Relaxed structures from a DFT study of B substituting for Si at the (110) twin boundary in MnP-type NiSi

They can include metastable forms and reference structures, such as a clean host or a free molecule. Learned potentials proposed many of the starting structures, and made any amorphous part.

A slab (BNi72Si71), relaxed in r2SCAN with the first 24 atoms held:
144
Lattice="5.5689 6.1081 0 -5.5689 6.1081 0 0 0 37.12" pbc="T T F"
Si -1.821 2.359 17.306
Si -1.821 8.467 17.306
Ni 0.339 1.717 17.931
Ni -2.386 4.613 17.909
Ni 3.183 4.613 17.909
Ni 0.339 7.825 17.931
Si 1.032 3.9 18.268
Si 1.032 10.008 18.268
Si -3.737 6.305 18.835
Si 1.832 6.305 18.835
Ni -0.304 5.476 19.248
Ni -3.089 8.527 19.225
Ni 2.48 8.527 19.225
Ni -0.304 11.584 19.248
Si -0.96 3.261 19.644
Si -0.96 9.369 19.644
Si -1.754 6.962 20.218
Si 3.815 6.962 20.218
Ni -2.452 4.786 20.535
Ni 3.117 4.786 20.535
Ni 0.395 1.574 20.56
Ni 0.395 7.682 20.56
Si -4.607 5.432 21.175
Si 0.962 5.431 21.175
Si -1.678 5.712 6.491
Si 3.891 5.712 6.491
Ni 0.268 0.663 6.888
Ni -2.466 3.625 6.943
Ni 3.103 3.625 6.943
Ni 0.268 6.771 6.888
Si 0.973 2.78 7.089
Si 0.973 8.888 7.088
Si -3.854 5.216 7.542
Si 1.715 5.216 7.542
Ni -3.097 7.353 8.02
Ni 2.473 7.353 8.02
Ni -0.346 4.445 8.071
Ni -0.346 10.553 8.071
Si -0.966 6.737 8.691
Si 4.603 6.737 8.691
Si -1.859 2.966 8.978
Si -1.859 9.074 8.978
Ni 0.361 2.297 9.463
Ni -2.452 5.241 9.475
Ni 3.118 5.241 9.475
Ni 0.362 8.406 9.463
Si 0.935 4.533 9.973
Si 0.935 10.641 9.973
Si -3.68 6.99 10.336
Si 1.889 6.99 10.336
Ni 2.45 3.127 10.918
Ni -0.331 6.238 10.872
Ni 5.237 6.239 10.873
Ni 2.45 9.235 10.918
Si -0.925 2.392 11.378
Si -0.925 8.5 11.378
Si -1.857 4.842 11.763
Si 3.712 4.841 11.763
Ni 0.348 4.102 12.251
Ni -2.437 7.092 12.316
Ni 3.132 7.092 12.316
Ni 0.348 10.21 12.251
Si -4.626 6.368 12.77
Si 0.942 6.368 12.77
Si 1.857 2.695 13.176
Si 1.857 8.803 13.176
Ni -0.328 1.973 13.664
Ni -3.115 4.956 13.698
Ni 2.454 4.956 13.698
Ni -0.328 8.081 13.664
Si -0.923 4.231 14.151
Si -0.923 10.339 14.151
Si -1.835 6.656 14.597
Si 3.734 6.656 14.596
Ni -5.215 5.935 15.037
Ni 0.354 5.935 15.036
Ni -2.43 2.81 15.074
Ni -2.43 8.918 15.074
Si 0.942 2.055 15.608
Si 0.942 8.163 15.608
Si -3.677 4.532 15.966
Si 1.892 4.532 15.966
Ni -0.319 3.791 16.38
Ni -0.319 9.899 16.379
Ni -3.122 6.759 16.513
Ni 2.448 6.759 16.513
Si -0.886 6.076 16.999
Si 4.683 6.076 16.999
Si 1.894 3.036 21.468
Si 1.902 9.14 21.47
Ni -0.344 3.724 21.958
Ni -0.34 9.831 21.954
Ni -3.106 6.862 22.107
Ni 2.464 6.859 22.116
Si -0.892 1.5 22.514
Si -0.893 7.602 22.505
Si -1.842 5.13 22.865
Si 3.734 5.129 22.856
Ni -2.435 2.901 23.443
Ni -5.215 5.888 23.404
Ni 0.353 5.883 23.406
Ni -2.437 9.012 23.427
Si 0.95 3.626 23.866
Si 0.958 9.735 23.856
Si -3.72 7.318 24.336
Si 1.846 7.317 24.35
Ni -0.334 1.935 24.78
Ni -3.11 5.066 24.799
Ni 2.457 5.069 24.781
Ni -0.333 8.041 24.755
Si -0.929 5.795 25.315
Si 4.64 5.808 25.317
Si -1.873 3.338 25.705
Si -1.863 9.446 25.672
Ni 0.347 4.074 26.12
Ni 0.38 10.202 26.087
Ni -2.438 7.193 26.22
Ni 3.122 7.196 26.249
Si 0.924 1.83 26.741
Si 0.884 7.935 26.745
Si -3.718 5.49 27.129
Si 1.829 5.48 27.064
Ni 2.456 3.24 27.617
Ni -0.337 6.172 27.611
Ni 5.258 6.216 27.611
Ni 2.432 9.332 27.622
Si -0.908 10.113 27.909
Si -0.967 3.951 28.014
Si -1.882 7.515 28.484
Si 3.758 7.614 28.558
Ni 0.301 2.318 28.94
Ni 3.136 5.408 28.879
Ni 0.21 8.395 28.937
Ni -2.479 5.353 29.015
Si 1.07 6.256 29.48
Si -4.583 6.246 29.642
B -1.87 9.338 29.638
Si 1.628 9.941 29.91
Si 1.748 3.871 29.951
Ni -0.285 4.661 30.03
Ni -0.416 10.638 30.019
Ni -3.179 7.876 30.162
Ni 2.323 7.871 30.182
Si -1.648 3.14 30.617

A slab (BNi72Si71), relaxed in r2SCAN with the first 24 atoms held:
144
Lattice="5.5689 6.1081 0 -5.5689 6.1081 0 0 0 37.12" pbc="T T F"
Si -1.821 2.359 17.306
Si -1.821 8.467 17.306
Ni 0.339 1.717 17.931
Ni -2.386 4.613 17.909
Ni 3.183 4.613 17.909
Ni 0.339 7.825 17.931
Si 1.032 3.9 18.268
Si 1.032 10.008 18.268
Si -3.737 6.305 18.835
Si 1.832 6.305 18.835
Ni -0.304 5.476 19.248
Ni -3.089 8.527 19.225
Ni 2.48 8.527 19.225
Ni -0.304 11.584 19.248
Si -0.96 3.261 19.644
Si -0.96 9.369 19.644
Si -1.754 6.962 20.218
Si 3.815 6.962 20.218
Ni -2.452 4.786 20.535
Ni 3.117 4.786 20.535
Ni 0.395 1.574 20.56
Ni 0.395 7.682 20.56
Si -4.607 5.432 21.175
Si 0.962 5.431 21.175
Si 3.961 5.718 6.522
Ni 0.07 6.487 6.748
Si -2.086 5.688 6.77
Ni 0.432 0.578 6.952
Ni 3.189 3.626 6.984
Si 0.577 8.591 7.05
Si 1.009 2.748 7.107
Ni -3.183 3.807 7.411
Si 1.69 5.16 7.489
B -3.91 5.533 7.946
Ni -0.432 4.382 8.037
Ni 2.388 7.313 7.984
Ni -0.147 10.559 7.989
Ni -3.092 7.425 8.165
Si 4.609 6.736 8.664
Si -0.89 6.784 8.685
Si -1.904 2.917 8.978
Si -1.738 9.129 8.998
Ni 3.098 5.246 9.429
Ni 0.322 2.324 9.478
Ni -2.446 5.296 9.473
Ni 0.421 8.462 9.531
Si 0.902 4.541 9.933
Si 0.967 10.697 9.972
Si -3.709 7.006 10.389
Si 1.893 6.977 10.355
Ni 2.457 3.141 10.881
Ni -0.326 6.244 10.87
Ni 5.221 6.268 10.883
Ni 2.449 9.242 10.94
Si -0.955 2.409 11.394
Si -0.924 8.503 11.4
Si 3.705 4.854 11.742
Si -1.861 4.858 11.753
Ni 0.347 4.1 12.233
Ni 0.348 10.213 12.249
Ni -2.434 7.108 12.336
Ni 3.127 7.092 12.336
Si -4.631 6.372 12.78
Si 0.937 6.367 12.772
Si 1.854 2.707 13.164
Si 1.853 8.805 13.191
Ni -0.331 1.977 13.67
Ni -3.115 4.959 13.694
Ni 2.454 4.955 13.69
Ni -0.33 8.087 13.678
Si -0.921 4.234 14.142
Si -0.926 10.343 14.146
Si -1.835 6.653 14.606
Si 3.731 6.655 14.602
Ni -5.218 5.936 15.037
Ni 0.354 5.935 15.036
Ni -2.428 2.814 15.079
Ni -2.432 8.917 15.068
Si 0.943 2.056 15.61
Si 0.946 8.164 15.615
Si -3.677 4.534 15.965
Si 1.893 4.532 15.963
Ni -0.318 3.791 16.377
Ni -0.32 9.898 16.377
Ni -3.123 6.76 16.519
Ni 2.446 6.758 16.52
Si -0.885 6.075 17
Si 4.683 6.075 17
Si 1.897 3.034 21.467
Si 1.897 9.143 21.467
Ni -0.342 3.723 21.956
Ni -0.342 9.832 21.957
Ni -3.105 6.86 22.112
Ni 2.464 6.86 22.112
Si -0.892 1.495 22.507
Si -0.892 7.603 22.506
Si -1.838 5.13 22.864
Si 3.731 5.13 22.864
Ni -2.436 2.902 23.431
Ni -5.216 5.883 23.407
Ni 0.353 5.883 23.407
Ni -2.435 9.01 23.431
Si 0.954 3.628 23.863
Si 0.954 9.737 23.864
Si -3.719 7.316 24.341
Si 1.85 7.316 24.341
Ni -0.333 1.937 24.758
Ni -3.113 5.063 24.791
Ni 2.456 5.063 24.791
Ni -0.333 8.045 24.758
Si -0.927 5.8 25.323
Si 4.642 5.8 25.323
Si -1.86 3.341 25.685
Si -1.86 9.449 25.685
Ni 0.35 4.078 26.116
Ni 0.35 10.186 26.116
Ni -2.436 7.201 26.23
Ni 3.133 7.2 26.231
Si 0.909 1.818 26.721
Si 0.909 7.926 26.721
Si -3.727 5.488 27.081
Si 1.842 5.489 27.081
Ni 2.44 3.24 27.599
Ni -0.316 6.193 27.611
Ni 5.253 6.193 27.611
Ni 2.44 9.348 27.599
Si -0.971 3.977 27.993
Si -0.971 10.086 27.993
Si -1.795 7.63 28.519
Si 3.774 7.63 28.52
Ni 0.311 2.351 28.91
Ni -2.43 5.447 28.911
Ni 3.139 5.448 28.91
Ni 0.311 8.459 28.91
Si -4.501 6.298 29.512
Si 1.067 6.298 29.511
Si 1.75 3.907 29.874
Si 1.749 10.015 29.874
Ni -0.297 4.687 30.007
Ni -0.297 10.797 30.007
Ni -3.198 7.908 30.159
Ni 2.37 7.907 30.159
Si -1.512 3.049 30.622
Si -1.511 9.157 30.622

A slab (BNi72Si71), relaxed in r2SCAN with the first 24 atoms held:
144
Lattice="5.5689 6.1081 0 -5.5689 6.1081 0 0 0 37.12" pbc="T T F"
Si -1.821 2.359 17.306
Si -1.821 8.467 17.306
Ni 0.339 1.717 17.931
Ni -2.386 4.613 17.909
Ni 3.183 4.613 17.909
Ni 0.339 7.825 17.931
Si 1.032 3.9 18.268
Si 1.032 10.008 18.268
Si -3.737 6.305 18.835
Si 1.832 6.305 18.835
Ni -0.304 5.476 19.248
Ni -3.089 8.527 19.225
Ni 2.48 8.527 19.225
Ni -0.304 11.584 19.248
Si -0.96 3.261 19.644
Si -0.96 9.369 19.644
Si -1.754 6.962 20.218
Si 3.815 6.962 20.218
Ni -2.452 4.786 20.535
Ni 3.117 4.786 20.535
Ni 0.395 1.574 20.56
Ni 0.395 7.682 20.56
Si -4.607 5.432 21.175
Si 0.962 5.431 21.175
Si 3.877 5.766 6.542
Si -1.69 5.868 6.793
Ni 0.256 0.74 6.918
Ni -2.421 3.722 7.005
Ni 3.076 3.693 7.013
Si 1.049 8.975 7.145
Si 0.949 2.864 7.175
Ni 0.167 6.936 7.285
Si -3.885 5.277 7.573
Si 1.687 5.312 7.564
Ni -3.083 7.403 8.07
Ni 2.508 7.409 8.06
Ni -0.351 10.58 8.097
Ni -0.333 4.541 8.196
Si 4.617 6.782 8.728
B -1.116 6.821 8.803
Si -1.839 3.025 9.028
Si -1.827 9.036 9
Ni 0.311 8.349 9.427
Ni 0.371 2.336 9.52
Ni 3.148 5.253 9.485
Ni -2.414 5.351 9.454
Si 0.989 4.559 10.013
Si 0.949 10.633 9.976
Si 1.885 6.999 10.331
Si -3.679 7.011 10.369
Ni -0.357 6.256 10.772
Ni 2.466 3.138 10.948
Ni 5.252 6.246 10.88
Ni 2.438 9.247 10.935
Si -0.938 2.398 11.41
Si -0.904 8.501 11.378
Si -1.85 4.866 11.736
Si 3.73 4.853 11.766
Ni 0.347 4.114 12.257
Ni -2.433 7.108 12.328
Ni 3.118 7.097 12.325
Ni 0.355 10.222 12.263
Si 0.912 6.37 12.733
Si -4.624 6.378 12.781
Si 1.848 2.699 13.191
Si 1.849 8.805 13.187
Ni -0.335 1.976 13.68
Ni -3.11 4.961 13.688
Ni 2.447 4.963 13.68
Ni -0.33 8.084 13.662
Si -0.929 4.237 14.15
Si -0.928 10.343 14.155
Si -1.836 6.659 14.598
Si 3.725 6.654 14.6
Ni -5.219 5.937 15.04
Ni 0.353 5.938 15.028
Ni -2.432 2.813 15.075
Ni -2.43 8.921 15.078
Si 0.943 2.057 15.616
Si 0.939 8.166 15.608
Si -3.677 4.535 15.964
Si 1.891 4.538 15.96
Ni -0.32 3.793 16.381
Ni -0.321 9.902 16.384
Ni -3.121 6.758 16.518
Ni 2.444 6.761 16.517
Si -0.885 6.076 16.996
Si 4.679 6.078 17.001
Si 1.897 3.035 21.468
Si 1.897 9.143 21.467
Ni -0.342 3.724 21.957
Ni -0.342 9.832 21.957
Ni -3.106 6.861 22.112
Ni 2.463 6.861 22.112
Si -0.892 1.496 22.507
Si -0.892 7.604 22.506
Si -1.838 5.13 22.864
Si 3.731 5.131 22.864
Ni -2.436 2.903 23.431
Ni -5.216 5.885 23.407
Ni 0.353 5.885 23.407
Ni -2.436 9.011 23.431
Si 0.954 3.63 23.864
Si 0.954 9.738 23.864
Si -3.719 7.317 24.341
Si 1.85 7.317 24.341
Ni -0.333 1.938 24.758
Ni -3.113 5.064 24.791
Ni 2.456 5.064 24.791
Ni -0.333 8.046 24.758
Si -0.927 5.801 25.323
Si 4.642 5.801 25.323
Si -1.86 3.342 25.685
Si -1.86 9.45 25.685
Ni 0.35 4.079 26.116
Ni 0.35 10.187 26.117
Ni -2.436 7.202 26.231
Ni 3.133 7.202 26.231
Si 0.909 1.82 26.721
Si 0.909 7.928 26.721
Si -3.727 5.49 27.081
Si 1.842 5.49 27.081
Ni 2.439 3.242 27.599
Ni -0.317 6.194 27.611
Ni 5.253 6.194 27.612
Ni 2.439 9.35 27.599
Si -0.971 3.979 27.994
Si -0.971 10.087 27.993
Si -1.796 7.631 28.52
Si 3.774 7.631 28.52
Ni 0.311 2.352 28.91
Ni -2.43 5.449 28.912
Ni 3.138 5.449 28.911
Ni 0.31 8.461 28.91
Si -4.501 6.3 29.512
Si 1.067 6.3 29.511
Si 1.75 3.909 29.875
Si 1.749 10.017 29.875
Ni -0.297 4.689 30.008
Ni -0.298 10.798 30.008
Ni -3.199 7.909 30.16
Ni 2.369 7.909 30.16
Si -1.513 3.051 30.623
Si -1.511 9.158 30.622

A slab (BNi72Si71), relaxed in r2SCAN with the first 24 atoms held:
144
Lattice="5.5689 6.1081 0 -5.5689 6.1081 0 0 0 37.12" pbc="T T F"
Si -1.821 2.359 17.306
Si -1.821 8.467 17.306
Ni 0.339 1.717 17.931
Ni -2.386 4.613 17.909
Ni 3.183 4.613 17.909
Ni 0.339 7.825 17.931
Si 1.032 3.9 18.268
Si 1.032 10.008 18.268
Si -3.737 6.305 18.835
Si 1.832 6.305 18.835
Ni -0.304 5.476 19.248
Ni -3.089 8.527 19.225
Ni 2.48 8.527 19.225
Ni -0.304 11.584 19.248
Si -0.96 3.261 19.644
Si -0.96 9.369 19.644
Si -1.754 6.962 20.218
Si 3.815 6.962 20.218
Ni -2.452 4.786 20.535
Ni 3.117 4.786 20.535
Ni 0.395 1.574 20.56
Ni 0.395 7.682 20.56
Si -4.607 5.432 21.175
Si 0.962 5.431 21.175
Si -1.679 5.721 6.492
Si 3.889 5.721 6.492
Ni 0.266 0.671 6.889
Ni -2.467 3.633 6.944
Ni 3.102 3.633 6.944
Ni 0.266 6.78 6.889
Si 0.971 2.789 7.09
Si 0.971 8.897 7.089
Si -3.855 5.224 7.543
Si 1.713 5.224 7.543
Ni -3.098 7.361 8.021
Ni 2.471 7.361 8.021
Ni -0.348 4.454 8.072
Ni -0.348 10.562 8.072
Si -0.968 6.745 8.693
Si 4.602 6.745 8.693
Si -1.86 2.974 8.979
Si -1.86 9.082 8.979
Ni 0.36 2.305 9.464
Ni -2.453 5.249 9.477
Ni 3.116 5.249 9.476
Ni 0.36 8.413 9.464
Si 0.934 4.54 9.974
Si 0.934 10.648 9.974
Si -3.682 6.998 10.336
Si 1.887 6.998 10.336
Ni 2.449 3.134 10.919
Ni -0.333 6.245 10.873
Ni 5.236 6.245 10.873
Ni 2.449 9.242 10.918
Si -0.927 2.398 11.379
Si -0.927 8.506 11.379
Si -1.858 4.848 11.764
Si 3.711 4.848 11.763
Ni 0.347 4.108 12.251
Ni -2.438 7.098 12.317
Ni 3.131 7.098 12.317
Ni 0.347 10.216 12.251
Si -4.627 6.373 12.771
Si 0.942 6.373 12.771
Si 1.856 2.7 13.177
Si 1.856 8.809 13.177
Ni -0.329 1.977 13.665
Ni -3.116 4.961 13.698
Ni 2.453 4.961 13.698
Ni -0.329 8.085 13.665
Si -0.924 4.235 14.151
Si -0.924 10.343 14.151
Si -1.835 6.659 14.597
Si 3.734 6.66 14.597
Ni -5.216 5.938 15.037
Ni 0.353 5.938 15.037
Ni -2.43 2.813 15.074
Ni -2.431 8.921 15.074
Si 0.942 2.057 15.608
Si 0.942 8.165 15.608
Si -3.678 4.534 15.966
Si 1.891 4.534 15.966
Ni -0.319 3.792 16.38
Ni -0.319 9.9 16.38
Ni -3.122 6.76 16.513
Ni 2.447 6.76 16.514
Si -0.887 6.077 17
Si 4.682 6.076 17
Si 1.899 3.034 21.471
Si 1.897 9.142 21.469
Ni -0.342 3.721 21.957
Ni -0.341 9.83 21.957
Ni -3.104 6.86 22.11
Ni 2.465 6.858 22.111
Si -0.89 1.491 22.507
Si -0.892 7.603 22.508
Si -1.838 5.129 22.865
Si 3.733 5.128 22.865
Ni -2.436 2.9 23.43
Ni -5.213 5.878 23.41
Ni 0.352 5.881 23.404
Ni -2.434 9.008 23.438
Si 0.955 3.627 23.865
Si 0.954 9.732 23.867
Si -3.712 7.311 24.342
Si 1.85 7.313 24.336
Ni -0.332 1.93 24.753
Ni -3.11 5.06 24.793
Ni 2.458 5.064 24.79
Ni -0.335 8.043 24.764
Si -0.935 5.793 25.316
Si 4.654 5.798 25.334
Si -1.866 3.327 25.687
Si -1.869 9.448 25.698
Ni 0.346 4.066 26.109
Ni 0.365 10.192 26.114
Ni -2.436 7.2 26.241
Ni 3.128 7.183 26.229
Si 0.925 1.792 26.704
Si 0.904 7.926 26.718
Si -3.675 5.459 27.122
Si 1.818 5.483 27.072
Ni 2.428 3.23 27.635
Ni -0.352 6.21 27.584
Ni 5.285 6.159 27.629
Ni 2.449 9.312 27.602
Si -0.964 3.975 27.982
Si -0.954 10.041 27.98
Si 3.771 7.569 28.518
Si -1.847 7.605 28.619
Ni 0.302 2.345 28.831
Ni 3.098 5.369 28.919
Ni 0.285 8.389 28.88
Ni -2.381 5.371 28.989
Si 1.025 6.169 29.493
Si -4.415 6.322 29.528
B 1.652 3.902 29.57
Si 1.69 9.943 29.886
Ni -0.288 10.854 29.937
Ni -0.158 4.46 30.04
Ni 2.317 7.81 30.119
Ni -3.339 8.151 30.141
Si -1.62 3.018 30.581
Si -1.99 9.739 30.557

A slab (BNi72Si71), relaxed in r2SCAN with the first 24 atoms held:
144
Lattice="5.5689 6.1081 0 -5.5689 6.1081 0 0 0 37.12" pbc="T T F"
Si -1.821 2.359 17.306
Si -1.821 8.467 17.306
Ni 0.339 1.717 17.931
Ni -2.386 4.613 17.909
Ni 3.183 4.613 17.909
Ni 0.339 7.825 17.931
Si 1.032 3.9 18.268
Si 1.032 10.008 18.268
Si -3.737 6.305 18.835
Si 1.832 6.305 18.835
Ni -0.304 5.476 19.248
Ni -3.089 8.527 19.225
Ni 2.48 8.527 19.225
Ni -0.304 11.584 19.248
Si -0.96 3.261 19.644
Si -0.96 9.369 19.644
Si -1.754 6.962 20.218
Si 3.815 6.962 20.218
Ni -2.452 4.786 20.535
Ni 3.117 4.786 20.535
Ni 0.395 1.574 20.56
Ni 0.395 7.682 20.56
Si -4.607 5.432 21.175
Si 0.962 5.431 21.175
Si -1.678 5.716 6.491
Si 3.891 5.716 6.491
Ni 0.268 0.666 6.888
Ni -2.465 3.628 6.942
Ni 3.104 3.628 6.942
Ni 0.268 6.774 6.888
Si 0.973 2.784 7.088
Si 0.973 8.892 7.088
Si -3.854 5.219 7.542
Si 1.715 5.219 7.542
Ni -3.096 7.356 8.02
Ni 2.473 7.356 8.02
Ni -0.346 4.449 8.071
Ni -0.346 10.557 8.07
Si -0.966 6.74 8.691
Si 4.603 6.74 8.691
Si -1.859 2.969 8.978
Si -1.859 9.077 8.977
Ni 0.362 2.301 9.463
Ni -2.451 5.244 9.476
Ni 3.118 5.244 9.475
Ni 0.362 8.409 9.463
Si 0.936 4.536 9.973
Si 0.935 10.644 9.973
Si -3.68 6.994 10.335
Si 1.889 6.993 10.335
Ni 2.45 3.13 10.917
Ni -0.331 6.241 10.872
Ni 5.238 6.242 10.872
Ni 2.45 9.238 10.918
Si -0.925 2.395 11.378
Si -0.926 8.503 11.378
Si -1.856 4.844 11.763
Si 3.712 4.844 11.762
Ni 0.348 4.104 12.251
Ni -2.437 7.095 12.316
Ni 3.132 7.095 12.316
Ni 0.348 10.212 12.25
Si -4.626 6.37 12.77
Si 0.943 6.37 12.77
Si 1.857 2.697 13.176
Si 1.857 8.806 13.176
Ni -0.328 1.974 13.664
Ni -3.115 4.959 13.697
Ni 2.454 4.958 13.697
Ni -0.328 8.083 13.664
Si -0.923 4.232 14.151
Si -0.923 10.341 14.151
Si -1.834 6.658 14.596
Si 3.734 6.658 14.596
Ni -5.215 5.937 15.037
Ni 0.354 5.937 15.036
Ni -2.43 2.811 15.074
Ni -2.43 8.919 15.074
Si 0.942 2.057 15.608
Si 0.942 8.165 15.608
Si -3.677 4.533 15.965
Si 1.892 4.533 15.965
Ni -0.319 3.791 16.38
Ni -0.319 9.899 16.38
Ni -3.121 6.759 16.513
Ni 2.447 6.759 16.513
Si -0.886 6.076 16.999
Si 4.683 6.076 17
Si 1.903 3.035 21.474
Si 1.893 9.144 21.475
Ni -0.342 3.722 21.957
Ni -0.335 9.825 21.977
Ni -3.107 6.866 22.105
Ni 2.464 6.86 22.111
Si -0.895 1.498 22.506
Si -0.899 7.602 22.509
Si -1.848 5.127 22.863
Si 3.74 5.13 22.863
Ni -2.444 2.902 23.434
Ni -5.212 5.887 23.397
Ni 0.349 5.879 23.395
Ni -2.431 9.012 23.453
Si 0.961 3.623 23.858
Si 0.928 9.755 23.923
Si -3.719 7.31 24.335
Si 1.845 7.312 24.321
Ni -0.325 1.926 24.754
Ni -3.124 5.058 24.805
Ni 2.47 5.055 24.777
Ni -0.346 8.058 24.758
Si -0.933 5.8 25.301
Si 4.681 5.759 25.331
Si -1.843 3.341 25.671
Si -1.847 9.473 25.768
Ni 0.355 4.074 26.092
Ni -2.442 7.208 26.216
Ni 3.158 7.195 26.197
Ni 0.284 10.122 26.306
Si 0.903 1.821 26.737
Si 0.965 7.905 26.655
Si 1.842 5.489 27.032
Si -3.737 5.491 27.077
Ni 2.449 3.25 27.622
Ni -0.315 6.224 27.554
Ni 5.24 6.154 27.586
Ni 2.474 9.358 27.574
Si -0.959 4.007 27.968
B -1.097 10.12 27.955
Si 3.774 7.599 28.51
Si -1.77 7.678 28.469
Ni 0.278 8.627 28.688
Ni 3.155 5.383 28.817
Ni 0.296 2.385 28.922
Ni -2.4 5.506 28.876
Si 1.069 6.367 29.402
Si -4.47 6.364 29.477
Ni -0.285 10.847 29.68
Si 1.751 10.079 29.781
Si 1.71 3.961 29.858
Ni -0.309 4.77 29.985
Ni -3.18 7.962 30.122
Ni 2.317 7.983 30.093
Si -1.538 9.315 30.371
Si -1.522 3.087 30.555
